Relaxed structures: F-43m AlP(110) on Pnma GdScO3(100)

2 cells of AlP(110) on 1 of GdScO3(100), with [001] along [001]; the film is strained by +2.4% and −0.2% in the plane and −0.2% along its normal. The learned potential PET-MAD placed the film on the substrate, for up to three pairs of terminations. DFT then relaxed up to 6 Å on each side of the interface, with the rest of the substrate held and the rest of the film rigid, and the same atoms of each slab alone.

The interface (20 Al, 14 Gd, 42 O, 20 P and 14 Sc atoms), relaxed in r2SCAN+rVV10:
110
Lattice="5.4513 0 0 0 7.9097 0 0 0 51.2" pbc="T T F"
O 3.458 0.139 6.665
O 3.458 3.818 6.664
O 0.577 1.98 7.11
Gd 2.818 5.934 7.344
Sc 5.276 0.117 7.517
Sc 5.275 3.841 7.516
Gd 2.663 1.981 7.658
O 4.933 5.934 7.682
O 1.576 4.501 8.607
O 1.577 7.364 8.607
O 4.427 0.512 9.26
O 4.426 3.441 9.259
O 2.001 1.978 9.933
Gd 0.15 5.933 9.934
Sc 2.69 0.018 10.285
Sc 2.69 3.937 10.286
O 3.405 5.933 10.528
Gd 5.339 1.978 10.676
O 1.065 4.496 11.438
O 1.067 7.369 11.439
O 3.767 0.512 12.03
O 3.767 3.443 12.03
O 0.68 1.977 12.844
Gd 2.626 5.932 12.785
Sc 0 0 13.143
Sc 0 3.955 13.143
O 4.771 5.932 13.443
Gd 2.825 1.977 13.501
O 1.685 4.467 14.256
O 1.685 7.398 14.256
O 4.41 0.512 14.9
O 4.41 3.443 14.9
O 2.046 1.977 15.714
Gd 0.1 5.932 15.655
Sc 2.726 0 16.013
Sc 2.726 3.955 16.013
O 3.406 5.932 16.313
Gd 5.352 1.977 16.371
O 1.041 4.467 17.127
O 1.041 7.398 17.127
O 3.767 0.512 17.77
O 3.767 3.443 17.77
Gd 2.626 5.932 18.525
O 0.68 1.977 18.584
Sc 0 0 18.883
Sc 0 3.955 18.883
Gd 2.825 1.977 19.241
O 4.771 5.932 19.183
O 1.685 4.467 19.997
O 1.685 7.398 19.997
O 4.414 0.521 20.609
O 4.415 3.434 20.61
O 2.096 1.977 21.517
Gd 0.081 5.932 21.531
Sc 2.745 3.968 21.683
Sc 2.745 7.894 21.683
O 3.32 5.931 21.957
Gd 5.357 1.977 22.081
O 1.118 4.362 22.872
O 1.117 7.501 22.871
O 3.831 0.455 23.439
O 3.83 3.499 23.442
Gd 2.705 5.928 24.203
O 4.941 5.932 24.186
O 0.486 1.976 24.278
Gd 2.629 1.975 24.566
Sc 0.022 4.029 24.602
Sc 0.022 7.834 24.601
O 1.863 7.71 25.549
O 1.863 4.144 25.551
P 3.958 1.968 27.018
P 4.082 5.922 27.072
Al 2.644 4.047 27.155
Al 2.645 7.801 27.154
Al 5.308 1.968 28.977
P 1.198 3.943 29.014
Al 5.32 5.923 29.042
P 1.199 7.903 29.014
P 3.944 1.968 30.925
Al 2.589 3.938 30.942
Al 2.589 7.908 30.942
P 3.924 5.923 30.954
Al 5.313 1.966 32.868
P 1.205 3.944 32.868
Al 5.313 5.921 32.868
P 1.205 7.898 32.868
P 3.931 1.966 34.796
Al 2.587 3.943 34.795
P 3.931 5.921 34.796
Al 2.587 7.898 34.795
Al 5.313 1.966 36.723
P 1.205 3.944 36.723
Al 5.313 5.921 36.723
P 1.205 7.898 36.723
P 3.931 1.966 38.65
Al 2.587 3.943 38.65
P 3.931 5.921 38.65
Al 2.587 7.898 38.65
Al 5.329 1.968 40.551
P 1.228 3.946 40.589
Al 5.329 5.923 40.551
P 1.228 7.901 40.589
P 3.931 1.966 42.487
P 3.931 5.921 42.487
Al 2.589 3.943 42.571
Al 2.589 7.898 42.571
Al 0.265 1.968 43.991
Al 0.265 5.923 43.991
P 1.343 3.943 44.58
P 1.343 7.898 44.58

The strained slab of F-43m AlP(110) alone (20 Al and 20 P atoms), relaxed in r2SCAN+rVV10:
40
Lattice="5.4513 0 0 0 7.9097 0 0 0 30.72" pbc="T T F"
P 4.037 1.961 6.54
P 4.037 5.915 6.541
Al 2.96 3.938 7.128
Al 2.96 7.893 7.129
Al 5.288 1.956 8.545
Al 5.287 5.91 8.546
P 1.175 3.934 8.631
P 1.175 7.888 8.631
P 3.927 1.952 10.53
P 3.927 5.908 10.53
Al 2.576 3.93 10.566
Al 2.575 7.885 10.566
Al 5.287 1.948 12.468
P 1.179 3.925 12.469
Al 5.287 5.903 12.468
P 1.179 7.88 12.469
P 3.904 1.948 14.396
Al 2.561 3.925 14.396
P 3.904 5.903 14.396
Al 2.561 7.88 14.396
Al 5.287 1.948 16.323
P 1.179 3.925 16.323
Al 5.287 5.903 16.323
P 1.179 7.88 16.323
P 3.904 1.948 18.25
Al 2.561 3.925 18.25
P 3.904 5.903 18.25
Al 2.561 7.88 18.25
Al 5.303 1.95 20.151
P 1.202 3.927 20.189
Al 5.303 5.905 20.151
P 1.202 7.882 20.189
P 3.904 1.948 22.087
P 3.904 5.903 22.087
Al 2.563 3.925 22.171
Al 2.563 7.879 22.171
Al 0.238 1.95 23.591
Al 0.238 5.905 23.591
P 1.317 3.925 24.18
P 1.317 7.88 24.18
